Relaxed structures from a DFT study of the intrinsic stacking fault on (111) in a random zinc-blende Ga0.75Al0.25P alloy

They can include metastable forms and reference structures, such as a clean host or a free molecule. Learned potentials proposed many of the starting structures, and made any amorphous part.

The alloy (18 Al, 54 Ga and 72 P atoms), relaxed in r2SCAN:
144
Lattice="11.5812 -6.6864 0 0 13.3728 0 1.9302 1.1144 18.9429" pbc="T T T"
Ga 7.721 -2.227 0.383
Ga 11.585 -2.224 0.388
Al 1.931 1.112 0.384
Al 5.793 1.114 0.384
Ga 9.655 1.117 0.382
Ga 3.862 4.463 0.39
Ga 7.72 4.458 0.385
Ga 11.583 4.454 0.385
Ga 1.929 7.802 0.387
Ga 5.789 7.799 0.383
Al 9.653 7.798 0.388
Ga 3.861 11.143 0.383
P 7.72 -2.229 2.747
P 5.79 1.119 2.749
P 9.651 1.118 2.746
P 7.72 4.458 2.749
P 11.581 4.457 2.749
P 1.926 7.8 2.749
P 5.79 7.797 2.747
P 3.857 11.144 2.746
P 11.583 -2.23 2.751
P 1.93 1.113 2.75
P 3.861 4.456 2.752
P 9.654 7.797 2.752
Ga 11.585 -4.46 3.546
Ga 5.787 -1.111 3.535
Al 9.652 -1.111 3.542
Ga 3.857 2.229 3.546
Ga 7.723 2.233 3.541
Ga 11.579 2.231 3.541
Ga 1.931 5.57 3.541
Ga 5.79 5.568 3.542
Ga 9.651 5.568 3.545
Al 3.859 8.911 3.541
Al 7.721 8.91 3.543
Ga 1.927 12.26 3.543
P 11.579 -4.457 5.919
P 5.791 -1.114 5.91
P 9.656 -1.112 5.916
P 3.856 2.232 5.917
P 7.725 2.234 5.915
P 11.584 2.232 5.915
P 1.931 5.57 5.916
P 5.791 5.567 5.917
P 9.65 5.572 5.918
P 3.861 8.909 5.915
P 7.72 8.909 5.918
P 1.926 12.26 5.915
Al 7.722 -2.231 6.708
Ga 11.587 -2.23 6.715
Ga 1.926 1.117 6.713
Al 5.791 1.117 6.704
Ga 9.655 1.121 6.71
Ga 3.859 4.459 6.714
Ga 7.723 4.46 6.715
Ga 11.579 4.462 6.711
Ga 1.928 7.795 6.71
Ga 5.792 7.791 6.716
Ga 9.652 7.798 6.715
Al 3.859 11.144 6.707
P 7.714 -2.233 9.084
P 11.584 -2.232 9.087
P 1.932 1.117 9.086
P 5.79 1.116 9.082
P 9.646 1.119 9.083
P 3.864 4.455 9.086
P 7.722 4.459 9.088
P 11.582 4.466 9.083
P 1.93 7.794 9.082
P 5.793 7.794 9.087
P 9.652 7.803 9.087
P 3.859 11.15 9.084
Ga 11.585 -4.461 9.876
Ga 5.789 -1.111 9.881
Al 9.645 -1.115 9.867
Ga 3.861 2.228 9.878
Ga 7.715 2.231 9.876
Al 11.581 2.232 9.866
Ga 1.935 5.564 9.875
Ga 5.793 5.568 9.878
Ga 9.651 5.577 9.875
Al 3.861 8.916 9.867
Ga 7.719 8.91 9.876
Ga 1.929 12.265 9.878
P 11.583 -4.457 12.238
P 5.788 -1.115 12.24
P 9.65 -1.112 12.235
P 3.862 2.228 12.239
P 7.72 2.23 12.239
P 11.586 2.234 12.233
P 1.933 5.569 12.238
P 5.791 5.57 12.24
P 9.652 5.576 12.237
P 3.861 8.916 12.235
P 7.718 8.913 12.238
P 1.931 12.26 12.24
Al 9.647 -3.343 13.026
Ga 3.86 0 13.025
Ga 7.715 0.001 13.026
Al 11.582 0.005 13.024
Ga 1.935 3.339 13.023
Ga 5.791 3.341 13.026
Al 9.653 3.345 13.026
Ga 3.861 6.687 13.022
Ga 7.72 6.686 13.023
Ga 11.583 6.688 13.025
Ga 1.936 10.033 13.029
Ga 5.788 10.03 13.025
P 9.647 -3.346 15.392
P 3.86 -0.001 15.387
P 7.721 0 15.388
P 11.581 0.001 15.389
P 1.928 3.339 15.389
P 5.792 3.342 15.389
P 9.651 3.344 15.392
P 3.857 6.686 15.386
P 7.72 6.684 15.387
P 11.58 6.684 15.388
P 1.929 10.033 15.391
P 5.789 10.032 15.389
Ga 7.717 -2.227 16.177
Al 11.579 -2.229 16.18
Ga 1.93 1.108 16.173
Ga 5.791 1.111 16.172
Ga 9.651 1.116 16.178
Al 3.859 4.457 16.175
Ga 7.723 4.458 16.178
Ga 11.581 4.458 16.179
Ga 1.928 7.805 16.177
Al 5.788 7.802 16.175
Ga 9.649 7.796 16.177
Ga 3.859 11.146 16.177
P 7.721 -2.229 18.54
P 11.585 -2.229 18.545
P 1.931 1.111 18.538
P 5.793 1.113 18.537
P 9.655 1.116 18.54
P 3.863 4.46 18.542
P 7.721 4.46 18.541
P 11.582 4.459 18.541
P 1.933 7.804 18.541
P 5.789 7.803 18.541
P 9.65 7.8 18.541
P 3.861 11.143 18.54

The alloy (18 Al, 54 Ga and 72 P atoms), relaxed in r2SCAN:
144
Lattice="11.5812 -6.6864 0 0 13.3728 0 -1.9302 1.1144 18.943" pbc="T T T"
Ga 7.719 -2.227 0.384
Al 1.929 1.113 0.383
Al 5.791 1.114 0.384
Ga 9.653 1.117 0.383
Ga 0.002 4.463 0.388
Ga 3.861 4.463 0.39
Ga 7.719 4.458 0.385
Ga 1.928 7.802 0.387
Ga 5.788 7.798 0.383
Al 9.651 7.798 0.387
Ga 0 11.14 0.384
Ga 3.86 11.143 0.383
P 3.862 -2.229 2.747
P 7.72 -2.229 2.748
P 1.932 1.115 2.749
P 5.792 1.117 2.75
P 9.651 1.118 2.747
P 7.72 4.457 2.748
P 1.928 7.8 2.748
P 5.792 7.797 2.748
P 0 11.143 2.746
P 9.654 -5.575 2.752
P 0.002 4.458 2.751
P 3.862 4.456 2.752
Ga 1.93 -1.114 3.536
Ga 5.791 -1.11 3.543
Al 9.651 -1.111 3.542
Ga 0.003 2.229 3.545
Ga 3.862 2.229 3.546
Ga 7.721 2.231 3.543
Ga 1.931 5.57 3.542
Ga 5.791 5.568 3.543
Ga 9.65 5.569 3.542
Ga -0.001 8.915 3.539
Al 3.86 8.911 3.542
Al 7.721 8.913 3.544
P 7.717 -4.456 5.92
P 1.931 -1.115 5.91
P 5.795 -1.114 5.916
P 9.652 -1.115 5.918
P -0.004 2.232 5.917
P 3.863 2.233 5.917
P 7.726 2.232 5.916
P 1.93 5.567 5.916
P 5.79 5.572 5.917
P 9.647 5.574 5.915
P 0.001 8.911 5.913
P 3.862 8.907 5.916
Ga 9.647 -5.569 6.714
Ga 7.725 -2.228 6.718
Al 1.93 1.116 6.705
Ga 5.795 1.119 6.707
Ga 9.652 1.111 6.711
Ga -0.001 4.459 6.716
Ga 3.863 4.46 6.714
Ga 7.718 4.462 6.711
Ga 1.93 7.792 6.712
Ga 5.792 7.796 6.719
Al -0.002 11.145 6.706
Al 3.86 11.14 6.707
P 9.652 -5.57 9.087
P 7.722 -2.231 9.089
P 1.928 1.115 9.083
P 5.786 1.118 9.081
P 9.651 1.109 9.083
P 0.004 4.455 9.087
P 3.861 4.458 9.087
P 7.721 4.465 9.083
P 1.932 7.795 9.084
P 5.791 7.802 9.089
P -0.002 11.149 9.083
P 3.854 11.14 9.083
Ga 7.724 -4.461 9.876
Ga 1.928 -1.111 9.88
Al 5.784 -1.114 9.869
Ga 9.656 -1.121 9.875
Ga 0 2.228 9.879
Ga 3.854 2.23 9.875
Al 7.72 2.232 9.865
Ga 1.932 5.569 9.878
Ga 5.79 5.576 9.876
Ga 9.65 5.578 9.877
Al 0.001 8.916 9.868
Ga 3.858 8.91 9.876
P 7.721 -4.457 12.239
P 5.788 -1.112 12.236
P 9.652 -1.117 12.238
P 0.001 2.228 12.239
P 3.859 2.23 12.238
P 7.724 2.234 12.233
P 1.93 5.57 12.239
P 5.79 5.575 12.238
P 9.651 5.574 12.239
P 0 8.916 12.235
P 3.856 8.913 12.238
P 1.928 12.258 12.24
Ga 9.655 -3.347 13.023
Ga -0.001 0 13.025
Ga 3.854 0.001 13.026
Al 7.721 0.005 13.024
Ga 1.93 3.342 13.025
Al 5.793 3.345 13.026
Ga 9.656 3.346 13.029
Ga 0 6.687 13.023
Ga 3.859 6.686 13.024
Ga 7.723 6.688 13.025
Ga 1.927 10.03 13.026
Al 5.786 10.03 13.027
P 9.651 -3.348 15.389
P 0.002 -0.002 15.386
P 3.863 0 15.389
P 7.723 0.001 15.389
P 1.935 3.342 15.389
P 5.793 3.344 15.392
P 9.653 3.346 15.391
P -0.001 6.687 15.387
P 3.861 6.684 15.387
P 7.722 6.684 15.388
P 1.931 10.032 15.389
P 5.789 10.027 15.392
Ga 3.858 -2.226 16.178
Al 7.72 -2.229 16.181
Ga 1.932 1.111 16.172
Ga 5.792 1.116 16.179
Ga 9.65 1.119 16.178
Al 0.001 4.457 16.175
Ga 3.865 4.457 16.178
Ga 7.722 4.458 16.179
Al 1.93 7.802 16.175
Ga 5.79 7.795 16.177
Ga 9.652 7.794 16.172
Ga 0.001 11.146 16.177
P 3.859 -2.229 18.54
P 7.722 -2.228 18.545
P 1.93 1.113 18.537
P 5.792 1.116 18.541
P 9.652 1.118 18.541
P 0 4.46 18.541
P 3.858 4.46 18.542
P 7.72 4.459 18.54
P 1.927 7.803 18.541
P 5.788 7.8 18.541
P 9.649 7.798 18.537
P 0 11.143 18.54

The alloy (18 Al, 54 Ga and 72 P atoms), relaxed in r2SCAN:
144
Lattice="11.5812 -6.6864 0 0 13.3728 0 0 -2.2288 18.9427" pbc="T T T"
Al 9.652 -5.577 0.388
Ga 3.86 -2.231 0.384
Ga 7.719 -2.228 0.383
Al 1.93 1.111 0.385
Al 5.792 1.113 0.385
Ga 9.654 1.116 0.383
Ga 0.002 4.461 0.388
Ga 3.862 4.461 0.389
Ga 7.72 4.456 0.385
Ga 1.928 7.8 0.386
Ga 5.788 7.797 0.382
Ga 0.001 11.139 0.385
P 3.859 -2.225 2.747
P 7.719 -2.227 2.748
P 9.65 1.119 2.747
P 7.722 4.457 2.749
P 1.926 7.801 2.747
P 5.792 7.797 2.746
P 0.001 11.145 2.748
P 9.655 -5.575 2.752
P 1.932 1.114 2.751
P 5.79 1.119 2.751
P 0.001 4.457 2.75
P 3.861 4.455 2.751
Al 7.723 -4.459 3.543
Ga 1.927 -1.112 3.544
Ga 5.79 -1.108 3.542
Al 9.65 -1.11 3.542
Ga 0.005 2.227 3.545
Ga 3.86 2.228 3.548
Ga 7.721 2.232 3.544
Ga 11.577 2.232 3.539
Ga 1.931 5.569 3.539
Ga 5.791 5.565 3.54
Ga 9.652 5.568 3.545
Al 3.859 8.914 3.537
P 7.725 -4.456 5.918
P 1.926 -1.112 5.916
P 5.793 -1.11 5.916
P 9.654 -1.11 5.917
P 0.001 2.228 5.918
P 3.86 2.224 5.919
P 7.721 2.23 5.917
P 11.577 2.232 5.913
P 1.93 5.567 5.913
P 5.792 5.566 5.914
P 9.649 5.572 5.918
P 3.861 8.915 5.911
Ga 9.656 -5.574 6.714
Al 3.86 -2.226 6.707
Ga 7.724 -2.223 6.713
Ga 1.928 1.115 6.714
Ga 5.794 1.117 6.714
Ga 9.65 1.121 6.714
Ga 3.862 4.45 6.71
Ga 0.001 4.453 6.711
Ga 7.721 4.455 6.713
Ga 11.577 4.46 6.713
Al 1.927 7.801 6.706
Al 5.792 7.797 6.709
P 9.653 -5.576 9.087
P 3.859 -2.228 9.084
P 7.715 -2.225 9.085
P 1.934 1.111 9.086
P 5.792 1.115 9.087
P 9.652 1.123 9.085
P 0 4.451 9.083
P 3.863 4.451 9.083
P 7.722 4.46 9.086
P 1.927 7.805 9.083
P 5.784 7.794 9.084
P 0.002 11.146 9.086
Al 7.714 -4.459 9.868
Ga 1.931 -1.115 9.879
Ga 5.784 -1.112 9.878
Al 9.651 -1.111 9.865
Ga 0.004 2.22 9.875
Ga 3.863 2.225 9.876
Ga 7.72 2.234 9.875
Al 1.931 5.572 9.867
Ga 5.788 5.565 9.876
Ga 9.654 5.568 9.875
Ga -0.001 8.922 9.878
Ga 3.858 8.918 9.879
P 7.719 -4.456 12.235
P 1.932 -1.116 12.24
P 5.79 -1.114 12.24
P 9.655 -1.11 12.233
P 0.002 2.225 12.237
P 3.861 2.226 12.238
P 7.721 2.232 12.237
P 1.93 5.572 12.234
P 5.787 5.569 12.238
P 9.652 5.572 12.238
P 0 8.916 12.24
P 3.858 8.914 12.24
Ga 5.784 -3.343 13.026
Al 9.652 -3.339 13.024
Ga 0.004 -0.004 13.023
Ga 3.86 -0.001 13.026
Al 7.723 0.002 13.026
Ga 1.931 3.343 13.022
Ga 5.79 3.342 13.023
Ga 9.653 3.344 13.025
Ga 0.005 6.689 13.029
Ga 3.857 6.686 13.025
Al 7.717 6.686 13.026
Ga 1.93 10.029 13.025
P 5.792 -3.341 15.389
P 9.652 -3.34 15.389
P -0.001 -0.002 15.389
P 3.864 0.001 15.389
P 7.722 0.003 15.392
P 1.928 3.345 15.386
P 5.791 3.342 15.387
P 9.651 3.343 15.388
P 0 6.692 15.391
P 3.86 6.691 15.389
P 7.718 6.686 15.392
P 1.931 10.03 15.387
Al 9.649 -5.571 16.18
Ga 3.862 -2.231 16.172
Ga 7.722 -2.226 16.179
Ga 11.58 -2.223 16.177
Al 1.93 1.115 16.175
Ga 5.794 1.116 16.178
Ga 9.652 1.117 16.179
Al 3.859 4.46 16.174
Ga 7.72 4.454 16.177
Ga 1.93 7.804 16.177
Ga 5.787 7.805 16.178
Ga 0 11.139 16.173
P 9.653 -5.574 18.545
P 3.862 -2.231 18.537
P 7.723 -2.229 18.541
P 1.931 1.115 18.541
P 5.79 1.115 18.542
P 9.651 1.114 18.541
P 0.002 4.459 18.54
P 3.858 4.458 18.54
P 7.719 4.455 18.54
P 1.931 7.798 18.54
P 5.79 7.799 18.54
P 0 11.139 18.538

The alloy (18 Al, 54 Ga and 72 P atoms), relaxed in r2SCAN:
144
Lattice="11.5812 -6.6864 0 0 13.3728 0 -1.9302 1.1144 18.9427" pbc="T T T"
Ga 7.721 -2.228 0.384
Al 1.931 1.112 0.387
Al 5.793 1.113 0.386
Ga 9.653 1.115 0.384
Ga 0.003 4.462 0.391
Ga 3.863 4.462 0.392
Ga 7.72 4.457 0.387
Ga 1.928 7.8 0.389
Ga 5.79 7.798 0.385
Al 9.653 7.797 0.389
Ga 0.001 11.139 0.388
Ga 3.861 11.142 0.388
P 7.718 -2.229 2.749
P 9.648 1.118 2.748
P 5.791 7.798 2.75
P 9.655 -5.575 2.754
P 3.858 -2.227 2.752
P 1.93 1.115 2.754
P 5.789 1.118 2.752
P 0.001 4.457 2.754
P 3.86 4.458 2.754
P 7.72 4.458 2.751
P 1.925 7.801 2.751
P -0.001 11.143 2.751
Ga 1.927 -1.112 3.538
Ga 5.788 -1.109 3.537
Al 9.649 -1.112 3.537
Ga 0.004 2.228 3.544
Ga 3.859 2.232 3.542
Ga 7.72 2.232 3.539
Ga 1.93 5.571 3.539
Ga 5.791 5.569 3.539
Ga 9.651 5.568 3.541
Ga -0.005 8.915 3.537
Al 3.859 8.912 3.537
Al 7.723 8.912 3.54
P 7.726 -4.461 5.905
P 5.791 -1.115 5.902
P 9.653 -1.117 5.903
P 0.002 2.23 5.906
P 3.859 2.235 5.903
P 7.72 2.231 5.9
P 1.93 5.572 5.903
P 5.793 5.573 5.902
P 9.652 5.57 5.903
P -0.002 8.912 5.901
P 3.861 8.912 5.903
P 1.928 12.258 5.902
Ga 9.654 -3.345 6.701
Ga -0.003 0.001 6.696
Al 3.858 0.005 6.694
Ga 7.725 0.001 6.693
Ga 1.929 3.347 6.697
Ga 5.789 3.347 6.693
Ga 9.649 3.343 6.691
Ga -0.001 6.683 6.696
Ga 3.861 6.68 6.698
Ga 7.724 6.683 6.698
Al 1.929 10.028 6.697
Al 5.795 10.025 6.699
P 9.653 -3.348 9.072
P -0.001 0.001 9.071
P 3.857 0.005 9.069
P 7.724 -0.002 9.066
P 1.927 3.345 9.07
P 5.784 3.346 9.066
P 9.652 3.349 9.065
P 0.003 6.685 9.07
P 3.858 6.685 9.071
P 7.722 6.684 9.07
P 1.934 10.033 9.071
P 5.793 10.024 9.073
Ga 1.928 -1.11 9.87
Al 5.789 -1.116 9.863
Ga 9.657 -1.12 9.863
Ga 0.002 2.228 9.868
Ga 3.853 2.233 9.866
Al 7.722 2.233 9.856
Ga 1.931 5.569 9.868
Ga 5.789 5.575 9.864
Ga 9.651 5.575 9.867
Al 0.002 8.919 9.862
Ga 3.86 8.911 9.87
Ga 7.725 8.909 9.868
P 7.725 -4.459 12.24
P 5.787 -1.111 12.238
P 9.655 -1.119 12.236
P 0.003 2.226 12.24
P 3.855 2.23 12.239
P 7.726 2.236 12.232
P 1.93 5.571 12.241
P 5.789 5.578 12.237
P 9.652 5.572 12.241
P -0.001 8.917 12.239
P 3.854 8.913 12.241
P 1.927 12.258 12.242
Ga 9.657 -3.348 13.027
Ga -0.001 0 13.031
Ga 3.852 0.002 13.031
Al 7.722 0.005 13.02
Ga 1.929 3.343 13.031
Al 5.791 3.347 13.022
Ga 9.656 3.347 13.035
Ga 0 6.687 13.027
Ga 3.858 6.686 13.028
Ga 7.723 6.686 13.029
Ga 1.926 10.031 13.031
Al 5.788 10.029 13.024
P 9.65 -3.347 15.391
P 0 -0.001 15.391
P 3.861 0.001 15.392
P 7.721 0.002 15.387
P 1.933 3.343 15.393
P 5.791 3.345 15.389
P 9.651 3.348 15.396
P -0.003 6.688 15.39
P 3.86 6.685 15.39
P 7.72 6.684 15.391
P 1.929 10.034 15.394
P 5.787 10.028 15.391
Ga 3.858 -2.226 16.18
Al 7.718 -2.228 16.18
Ga 1.932 1.112 16.176
Ga 5.792 1.117 16.178
Ga 9.648 1.119 16.18
Al -0.001 4.458 16.178
Ga 3.865 4.458 16.18
Ga 7.719 4.458 16.181
Al 1.928 7.803 16.178
Ga 5.79 7.797 16.179
Ga 9.651 7.795 16.175
Ga -0.001 11.146 16.182
P 7.724 -2.23 18.545
P 1.932 1.112 18.541
P 5.794 1.114 18.54
P 9.653 1.116 18.543
P 0.003 4.459 18.544
P 3.861 4.459 18.543
P 7.722 4.457 18.542
P 1.929 7.802 18.543
P 5.791 7.798 18.542
P 9.652 7.796 18.54
P 0.002 11.142 18.545
P 3.861 11.142 18.543

The alloy (18 Al, 54 Ga and 72 P atoms), relaxed in r2SCAN:
144
Lattice="11.5812 -6.6864 0 0 13.3728 0 0 -2.2288 18.9424" pbc="T T T"
Al 9.652 -5.574 0.389
Ga 3.86 -2.23 0.388
Ga 7.72 -2.227 0.385
Al 1.93 1.113 0.387
Al 5.792 1.115 0.387
Ga 9.653 1.117 0.385
Ga 0.002 4.463 0.391
Ga 3.862 4.463 0.391
Ga 7.72 4.459 0.388
Ga 1.928 7.801 0.389
Ga 5.789 7.799 0.385
Ga 0 11.141 0.388
P 7.718 -2.23 2.75
P 9.649 1.116 2.749
P 5.791 7.796 2.749
P 9.656 -5.577 2.754
P 3.859 -2.229 2.752
P 1.932 1.112 2.753
P 5.791 1.117 2.753
P 0.001 4.455 2.754
P 3.862 4.456 2.753
P 7.721 4.456 2.752
P 1.925 7.798 2.751
P 0 11.142 2.751
Al 7.723 -4.463 3.539
Ga 1.928 -1.114 3.538
Ga 5.789 -1.111 3.537
Al 9.649 -1.113 3.537
Ga 0.005 2.226 3.542
Ga 3.86 2.23 3.543
Ga 7.721 2.231 3.541
Ga 11.577 2.228 3.536
Ga 1.931 5.569 3.538
Ga 5.791 5.567 3.538
Ga 9.653 5.567 3.542
Al 3.859 8.91 3.537
P 7.723 -4.46 5.904
P 1.929 -1.114 5.902
P 5.791 -1.113 5.902
P 9.65 -1.114 5.903
P 0.002 2.23 5.904
P 3.861 2.234 5.904
P 7.721 2.232 5.903
P 11.577 2.229 5.9
P 1.929 5.572 5.902
P 5.793 5.571 5.902
P 9.652 5.569 5.904
P 3.859 8.913 5.903
Ga 11.579 -6.685 6.695
Al 5.791 -3.344 6.7
Ga 9.655 -3.345 6.697
Al 3.86 0.004 6.695
Ga 7.72 0.004 6.696
Ga 11.579 0.002 6.692
Ga 1.93 3.344 6.695
Ga 5.792 3.346 6.696
Ga 9.65 3.342 6.697
Ga 3.862 6.681 6.696
Ga 7.723 6.681 6.697
Al 1.926 10.028 6.698
P 5.788 -3.339 9.073
P 9.656 -3.346 9.069
P 0.001 -0.004 9.07
P 3.857 0.002 9.072
P 7.714 0.003 9.069
P 1.933 3.341 9.069
P 5.788 3.343 9.07
P 9.651 3.342 9.07
P 0.002 6.694 9.066
P 3.865 6.688 9.07
P 7.722 6.68 9.069
P 1.928 10.031 9.074
Al 7.72 -4.46 9.86
Ga 1.93 -1.114 9.872
Ga 5.784 -1.11 9.87
Al 9.653 -1.11 9.856
Ga 0.006 2.222 9.864
Ga 3.861 2.227 9.869
Ga 7.719 2.234 9.863
Al 1.932 5.575 9.859
Ga 5.791 5.568 9.865
Ga 9.653 5.567 9.865
Ga -0.001 8.92 9.871
Ga 3.859 8.917 9.869
P 7.717 -4.456 12.237
P 1.932 -1.116 12.242
P 5.787 -1.114 12.241
P 9.658 -1.108 12.233
P 0.004 2.224 12.237
P 3.861 2.228 12.241
P 7.72 2.235 12.236
P 1.93 5.574 12.237
P 5.785 5.57 12.237
P 9.654 5.571 12.238
P 0 8.915 12.243
P 3.857 8.913 12.241
Ga 5.783 -3.343 13.031
Al 9.653 -3.339 13.02
Ga 0.005 -0.005 13.027
Ga 3.859 0 13.031
Al 7.723 0.003 13.023
Ga 1.931 3.344 13.026
Ga 5.789 3.343 13.027
Ga 9.652 3.344 13.029
Ga 0.006 6.69 13.036
Ga 3.858 6.687 13.031
Al 7.717 6.685 13.024
Ga 1.93 10.029 13.03
P 11.58 -6.691 15.392
P 5.792 -3.343 15.392
P 9.652 -3.342 15.387
P 3.864 -0.001 15.393
P 7.723 0.001 15.39
P 1.927 3.344 15.389
P 5.791 3.341 15.39
P 9.651 3.341 15.391
P 0 6.69 15.397
P 3.86 6.69 15.393
P 7.717 6.684 15.391
P 1.931 10.028 15.39
Al 9.648 -5.571 16.18
Ga 3.862 -2.232 16.175
Ga 7.722 -2.226 16.179
Ga 11.578 -2.225 16.18
Al 1.93 1.114 16.177
Ga 5.795 1.114 16.179
Ga 9.65 1.115 16.181
Al 3.859 4.459 16.177
Ga 7.72 4.453 16.179
Ga 1.93 7.803 16.181
Ga 5.788 7.803 16.18
Ga 0 11.137 16.175
P 9.653 -5.571 18.546
P 3.862 -2.229 18.54
P 7.723 -2.227 18.541
P 1.932 1.118 18.543
P 5.79 1.118 18.543
P 9.651 1.116 18.543
P 0.001 4.461 18.543
P 3.858 4.461 18.543
P 7.72 4.457 18.542
P 1.93 7.8 18.544
P 5.79 7.801 18.542
P 0 11.141 18.54

The alloy (18 Al, 54 Ga and 72 P atoms), relaxed in r2SCAN:
144
Lattice="11.5812 -6.6864 0 0 13.3728 0 1.9302 1.1144 18.9422" pbc="T T T"
Ga 7.719 -2.228 0.385
Ga 11.583 -2.225 0.391
Al 1.929 1.112 0.387
Al 5.791 1.113 0.387
Ga 9.652 1.116 0.385
Ga 3.861 4.462 0.392
Ga 7.719 4.457 0.388
Ga 11.58 4.453 0.388
Ga 1.927 7.8 0.389
Ga 5.788 7.797 0.385
Al 9.651 7.797 0.389
Ga 3.859 11.142 0.388
P 7.719 -2.228 2.75
P 9.65 1.118 2.749
P 5.793 7.798 2.75
P 11.584 -2.229 2.754
P 1.933 1.115 2.753
P 5.791 1.119 2.753
P 3.863 4.458 2.753
P 7.722 4.458 2.752
P 11.582 4.457 2.751
P 1.927 7.801 2.751
P 9.657 7.798 2.754
P 3.86 11.145 2.752
Ga 11.587 -4.459 3.543
Ga 5.789 -1.109 3.537
Al 9.65 -1.112 3.538
Ga 3.861 2.231 3.543
Ga 7.721 2.232 3.54
Ga 11.577 2.229 3.537
Ga 1.932 5.571 3.538
Ga 5.792 5.568 3.539
Ga 9.653 5.568 3.542
Al 3.86 8.911 3.538
Al 7.725 8.911 3.539
Ga 1.928 12.261 3.538
P 11.582 -4.456 5.905
P 5.79 -1.114 5.902
P 9.649 -1.116 5.903
P 3.86 2.234 5.904
P 7.72 2.231 5.902
P 11.576 2.227 5.9
P 1.929 5.571 5.902
P 5.793 5.571 5.902
P 9.65 5.57 5.904
P 3.86 8.911 5.903
P 7.723 8.912 5.904
P 1.928 12.259 5.901
Ga 9.653 -3.347 6.699
Al 3.859 0.004 6.696
Ga 7.719 0.003 6.695
Ga 11.58 -0.003 6.693
Ga 1.93 3.345 6.697
Ga 5.791 3.346 6.696
Ga 9.646 3.343 6.695
Ga 3.86 6.677 6.697
Ga 7.722 6.683 6.698
Ga 11.578 6.688 6.695
Al 1.926 10.028 6.695
Al 5.795 10.028 6.7
P 9.652 -3.35 9.071
P 3.859 0.003 9.073
P 7.717 0.004 9.069
P 11.586 -0.002 9.067
P 1.931 3.34 9.07
P 5.788 3.344 9.07
P 9.645 3.344 9.069
P 3.863 6.683 9.071
P 7.719 6.684 9.071
P 11.581 6.686 9.069
P 1.931 10.037 9.069
P 5.796 10.033 9.073
Ga 11.584 -4.462 9.865
Ga 5.79 -1.109 9.871
Al 9.65 -1.116 9.858
Ga 3.861 2.23 9.869
Ga 7.714 2.231 9.864
Al 11.583 2.232 9.859
Ga 1.936 5.565 9.864
Ga 5.792 5.568 9.867
Ga 9.649 5.575 9.863
Al 3.862 8.918 9.862
Ga 7.722 8.91 9.867
Ga 1.93 12.266 9.872
P 11.585 -4.458 12.238
P 5.788 -1.114 12.242
P 9.646 -1.112 12.235
P 3.863 2.228 12.241
P 7.717 2.229 12.237
P 11.587 2.235 12.235
P 1.934 5.568 12.237
P 5.791 5.57 12.24
P 9.651 5.578 12.236
P 3.861 8.916 12.238
P 7.716 8.913 12.239
P 1.931 12.26 12.244
Al 9.648 -3.344 13.024
Ga 3.86 0.001 13.03
Ga 7.714 0.002 13.031
Al 11.582 0.004 13.021
Ga 1.936 3.339 13.027
Ga 5.79 3.343 13.03
Al 9.652 3.346 13.022
Ga 3.862 6.687 13.026
Ga 7.72 6.686 13.027
Ga 11.583 6.688 13.029
Ga 1.936 10.033 13.035
Ga 5.788 10.031 13.03
P 9.648 -3.344 15.391
P 3.862 -0.001 15.39
P 7.723 0.001 15.393
P 11.582 0.002 15.387
P 1.93 3.34 15.391
P 5.795 3.343 15.393
P 9.652 3.345 15.39
P 3.858 6.688 15.389
P 7.722 6.685 15.389
P 11.581 6.685 15.391
P 1.931 10.034 15.396
P 5.79 10.034 15.393
Ga 7.719 -2.226 16.18
Al 11.579 -2.228 16.181
Ga 1.931 1.108 16.175
Ga 5.792 1.112 16.175
Ga 9.653 1.117 16.179
Al 3.86 4.457 16.177
Ga 7.726 4.458 16.18
Ga 11.58 4.459 16.181
Ga 1.927 7.805 16.18
Al 5.79 7.802 16.177
Ga 9.65 7.797 16.178
Ga 3.86 11.147 16.181
P 7.719 -2.231 18.542
P 11.582 -2.23 18.546
P 1.929 1.11 18.539
P 5.791 1.112 18.54
P 9.652 1.114 18.541
P 3.861 4.459 18.543
P 7.719 4.459 18.544
P 11.58 4.457 18.542
P 1.93 7.802 18.543
P 5.787 7.802 18.543
P 9.649 7.799 18.542
P 3.859 11.141 18.544
